Relaxed structures from a DFT study of CH3 adsorbed on Rh(111) precovered with 9.9 CO per nm²

They can include metastable forms and reference structures, such as a clean host or a free molecule. Learned potentials proposed many of the starting structures, and made any amorphous part.

A slab (C11H3O10Rh64), relaxed in rev-vdW-DF2 with the first 32 atoms held:
88
Lattice="10.7803 0 0 -5.3901 9.336 0 0 0 22.5" pbc="T T F"
Rh 0 1.556 6
Rh 2.695 1.556 6
Rh 5.39 1.556 6
Rh 8.085 1.556 6
Rh -1.347 3.89 6
Rh 1.347 3.89 6
Rh 4.043 3.89 6
Rh 6.738 3.89 6
Rh -2.695 6.224 6
Rh 0 6.224 6
Rh 2.695 6.224 6
Rh 5.39 6.224 6
Rh -4.043 8.558 6
Rh -1.348 8.558 6
Rh 1.348 8.558 6
Rh 4.043 8.558 6
Rh 1.347 0.778 8.2
Rh 4.043 0.778 8.2
Rh 6.738 0.778 8.2
Rh 9.433 0.778 8.2
Rh 0 3.112 8.2
Rh 2.695 3.112 8.2
Rh 5.39 3.112 8.2
Rh 8.085 3.112 8.2
Rh -1.347 5.446 8.2
Rh 1.347 5.446 8.2
Rh 4.043 5.446 8.2
Rh 6.738 5.446 8.2
Rh -2.695 7.78 8.2
Rh 0 7.78 8.2
Rh 2.695 7.78 8.2
Rh 5.39 7.78 8.2
Rh 1.344 2.35 10.375
Rh 4.034 2.339 10.355
Rh 6.733 2.342 10.372
Rh 9.422 2.339 10.356
Rh 0.012 4.664 10.387
Rh 2.682 4.669 10.384
Rh 5.393 4.666 10.374
Rh 8.078 4.669 10.375
Rh -1.347 7.004 10.383
Rh 1.339 7.007 10.362
Rh 4.035 7.005 10.38
Rh 6.727 7.009 10.351
Rh -2.688 9.331 10.371
Rh -0.004 9.33 10.38
Rh 2.696 9.329 10.379
Rh 5.38 9.333 10.37
Rh 5.396 1.549 12.629
Rh 8.072 1.546 12.629
Rh 0.007 1.557 12.573
Rh 2.677 1.561 12.579
Rh 1.346 3.847 12.648
Rh -1.341 3.898 12.634
Rh 4.033 3.901 12.634
Rh -2.694 6.223 12.63
Rh 0 6.207 12.642
Rh 2.686 6.212 12.642
Rh 5.38 6.219 12.631
Rh -4.05 8.575 12.578
Rh 1.347 8.558 12.64
Rh 6.734 3.89 12.655
Rh -1.38 8.577 12.664
Rh 4.066 8.573 12.671
C 4.06 2.348 14.018
C 9.405 2.349 14.018
C -4.048 7.011 14.021
C 6.722 0.761 14.087
C -1.39 5.486 14.082
C 4.057 5.494 14.085
C 1.339 6.95 14.075
C 6.726 3.893 14.513
C -1.44 8.618 14.517
C 4.113 8.618 14.524
C 1.339 3.665 14.752
H 1.336 2.599 15.011
H 2.239 4.147 15.134
H 0.442 4.152 15.136
O -1.305 2.284 15.195
O 3.992 2.286 15.196
O -4.047 7.114 15.198
O 6.724 0.767 15.264
O -1.401 5.482 15.26
O 4.07 5.489 15.264
O 1.34 6.968 15.253
O 6.724 3.893 15.659
O -1.459 8.632 15.663
O 4.131 8.634 15.67

A slab (C11H3O10Rh64), relaxed in rev-vdW-DF2 with the first 32 atoms held:
88
Lattice="10.7803 0 0 -5.3901 9.336 0 0 0 22.5" pbc="T T F"
Rh 0 1.556 6
Rh 2.695 1.556 6
Rh 5.39 1.556 6
Rh 8.085 1.556 6
Rh -1.347 3.89 6
Rh 1.347 3.89 6
Rh 4.043 3.89 6
Rh 6.738 3.89 6
Rh -2.695 6.224 6
Rh 0 6.224 6
Rh 2.695 6.224 6
Rh 5.39 6.224 6
Rh -4.043 8.558 6
Rh -1.348 8.558 6
Rh 1.348 8.558 6
Rh 4.043 8.558 6
Rh 1.347 0.778 8.2
Rh 4.043 0.778 8.2
Rh 6.738 0.778 8.2
Rh 9.433 0.778 8.2
Rh 0 3.112 8.2
Rh 2.695 3.112 8.2
Rh 5.39 3.112 8.2
Rh 8.085 3.112 8.2
Rh -1.347 5.446 8.2
Rh 1.347 5.446 8.2
Rh 4.043 5.446 8.2
Rh 6.738 5.446 8.2
Rh -2.695 7.78 8.2
Rh 0 7.78 8.2
Rh 2.695 7.78 8.2
Rh 5.39 7.78 8.2
Rh -0.001 0.003 10.369
Rh 2.693 0.008 10.369
Rh 5.384 0.005 10.377
Rh 1.349 2.342 10.377
Rh 4.04 2.336 10.356
Rh 6.73 2.336 10.377
Rh 9.422 2.349 10.371
Rh 0.007 4.664 10.378
Rh 2.689 4.663 10.377
Rh 5.383 4.665 10.369
Rh 8.078 4.663 10.374
Rh -4.038 6.999 10.368
Rh -1.347 7.011 10.374
Rh 1.33 7.004 10.372
Rh 4.04 7.002 10.369
Rh 2.702 9.332 10.38
Rh 0.003 1.548 12.635
Rh 8.075 1.548 12.636
Rh 2.691 1.556 12.638
Rh 5.39 1.556 12.636
Rh -1.359 3.897 12.614
Rh 4.041 3.894 12.638
Rh -2.705 6.23 12.56
Rh -0.011 6.23 12.614
Rh 2.704 6.226 12.635
Rh 5.387 6.222 12.58
Rh -4.043 8.562 12.58
Rh 1.349 8.571 12.637
Rh 1.325 3.903 12.658
Rh 6.736 3.919 12.66
Rh -1.373 8.545 12.66
Rh 4.077 8.538 12.671
C 9.429 2.208 14.043
C 1.455 7.069 14.043
C 1.349 0.792 14.057
C 6.741 0.776 14.093
C 4.027 2.343 14.069
C 4.031 5.438 14.057
C -1.498 5.532 14.346
C 1.296 3.92 14.506
C 6.696 3.937 14.505
C 4.16 8.49 14.522
C -1.409 8.57 14.505
H -2.444 6.079 14.62
H -1.57 4.557 14.846
H -0.689 6.083 14.845
O 1.35 0.7 15.233
O 4.028 2.342 15.249
O 9.43 2.289 15.224
O 4.111 5.482 15.233
O 1.385 7.026 15.224
O 6.731 0.782 15.271
O 1.267 3.937 15.654
O 6.699 3.946 15.655
O 4.19 8.473 15.668
O -1.415 8.563 15.654

A slab (C11H3O10Rh64), relaxed in rev-vdW-DF2 with the first 32 atoms held:
88
Lattice="10.7803 0 0 -5.3901 9.336 0 0 0 22.5" pbc="T T F"
Rh 0 1.556 6
Rh 2.695 1.556 6
Rh 5.39 1.556 6
Rh 8.085 1.556 6
Rh -1.347 3.89 6
Rh 1.347 3.89 6
Rh 4.043 3.89 6
Rh 6.738 3.89 6
Rh -2.695 6.224 6
Rh 0 6.224 6
Rh 2.695 6.224 6
Rh 5.39 6.224 6
Rh -4.043 8.558 6
Rh -1.348 8.558 6
Rh 1.348 8.558 6
Rh 4.043 8.558 6
Rh 1.347 0.778 8.2
Rh 4.043 0.778 8.2
Rh 6.738 0.778 8.2
Rh 9.433 0.778 8.2
Rh 0 3.112 8.2
Rh 2.695 3.112 8.2
Rh 5.39 3.112 8.2
Rh 8.085 3.112 8.2
Rh -1.347 5.446 8.2
Rh 1.347 5.446 8.2
Rh 4.043 5.446 8.2
Rh 6.738 5.446 8.2
Rh -2.695 7.78 8.2
Rh 0 7.78 8.2
Rh 2.695 7.78 8.2
Rh 5.39 7.78 8.2
Rh 9.422 2.338 10.348
Rh 10.778 -0.001 10.372
Rh 1.346 2.342 10.377
Rh 4.033 2.343 10.358
Rh 6.73 2.337 10.372
Rh 0.007 4.668 10.38
Rh 2.683 4.666 10.384
Rh 5.391 4.666 10.387
Rh 8.08 4.674 10.374
Rh -1.351 7.009 10.38
Rh 1.341 7.006 10.357
Rh 4.037 7.007 10.386
Rh 6.72 7.005 10.356
Rh -2.691 9.333 10.379
Rh -0.011 9.334 10.375
Rh 2.693 9.334 10.37
Rh -0.006 1.571 12.565
Rh 2.677 1.565 12.638
Rh 5.396 1.557 12.625
Rh 8.085 1.556 12.58
Rh -1.338 3.887 12.571
Rh 4.026 3.896 12.638
Rh -2.7 6.218 12.634
Rh -0.002 6.214 12.643
Rh 2.688 6.214 12.64
Rh 5.378 6.221 12.631
Rh -4.053 8.562 12.635
Rh 1.347 8.565 12.627
Rh 1.299 3.871 12.666
Rh 6.764 3.877 12.672
Rh -1.352 8.561 12.658
Rh 4.037 8.591 12.679
C 6.736 0.793 14.05
C 1.388 0.742 14.056
C 4.06 2.327 14.053
C 3.974 5.417 14.096
C -1.368 5.52 14.058
C 1.354 7.027 14.061
C 6.719 7.001 14.062
C 6.815 3.855 14.525
C -1.351 8.568 14.514
C 4.038 8.669 14.53
C 1.117 3.77 14.762
H 0.195 3.232 15.018
H 1.989 3.236 15.143
O 1.28 0.787 15.228
O 6.809 0.835 15.226
O 4.079 2.316 15.233
H 1.083 4.789 15.151
O -1.386 5.41 15.231
O 6.713 6.994 15.241
O 1.352 7.052 15.241
O 3.997 5.43 15.272
O 6.829 3.849 15.671
O -1.348 8.569 15.66
O 4.04 8.691 15.677

A slab (C11H3O10Rh64), relaxed in rev-vdW-DF2 with the first 32 atoms held:
88
Lattice="10.7803 0 0 -5.3901 9.336 0 0 0 22.5" pbc="T T F"
Rh 0 1.556 6
Rh 2.695 1.556 6
Rh 5.39 1.556 6
Rh 8.085 1.556 6
Rh -1.347 3.89 6
Rh 1.347 3.89 6
Rh 4.043 3.89 6
Rh 6.738 3.89 6
Rh -2.695 6.224 6
Rh 0 6.224 6
Rh 2.695 6.224 6
Rh 5.39 6.224 6
Rh -4.043 8.558 6
Rh -1.348 8.558 6
Rh 1.348 8.558 6
Rh 4.043 8.558 6
Rh 1.347 0.778 8.2
Rh 4.043 0.778 8.2
Rh 6.738 0.778 8.2
Rh 9.433 0.778 8.2
Rh 0 3.112 8.2
Rh 2.695 3.112 8.2
Rh 5.39 3.112 8.2
Rh 8.085 3.112 8.2
Rh -1.347 5.446 8.2
Rh 1.347 5.446 8.2
Rh 4.043 5.446 8.2
Rh 6.738 5.446 8.2
Rh -2.695 7.78 8.2
Rh 0 7.78 8.2
Rh 2.695 7.78 8.2
Rh 5.39 7.78 8.2
Rh 0.005 0.004 10.377
Rh 2.694 0.003 10.389
Rh 5.385 0.007 10.36
Rh 8.082 0.001 10.358
Rh -1.347 2.342 10.38
Rh 1.337 2.341 10.365
Rh 4.038 2.348 10.38
Rh 6.732 2.343 10.363
Rh 0.001 4.67 10.387
Rh 2.698 4.667 10.377
Rh 5.382 4.669 10.38
Rh 8.081 4.663 10.366
Rh -1.353 6.997 10.363
Rh 1.343 7 10.367
Rh 4.037 7.009 10.361
Rh 6.728 7.008 10.373
Rh 1.326 8.566 12.485
Rh 0.007 1.563 12.607
Rh -1.352 3.916 12.643
Rh 1.343 3.918 12.631
Rh 6.737 3.898 12.638
Rh -2.722 6.207 12.561
Rh 2.68 6.249 12.646
Rh 5.385 6.23 12.638
Rh -1.335 8.521 12.57
Rh 5.393 1.543 12.672
Rh 8.081 1.549 12.679
Rh 2.707 1.553 12.656
Rh 4.041 3.908 12.668
Rh -4.023 8.553 12.673
Rh 4.026 8.577 12.659
Rh -0.003 6.281 12.752
C 9.239 0.667 14.136
C 4.05 1.146 14.133
C 1.319 2.339 14.051
C 6.748 2.277 14.098
C 1.414 5.403 14.106
C 6.777 5.487 14.052
C 3.991 7.053 14.078
C -1.347 3.906 14.495
C 4.095 4.001 14.522
C -0.589 7.258 14.55
C -4.004 8.574 14.521
H -1.402 8.028 14.561
H 0.294 7.706 15.027
O 1.287 2.333 15.23
O 6.855 5.532 15.229
H -0.994 6.447 15.169
O 9.329 0.714 15.305
O 4.034 0.995 15.298
O 6.743 2.337 15.274
O 1.452 5.372 15.284
O 4.018 7.032 15.257
O -1.336 3.899 15.642
O 4.139 4.045 15.666
O -3.976 8.585 15.668
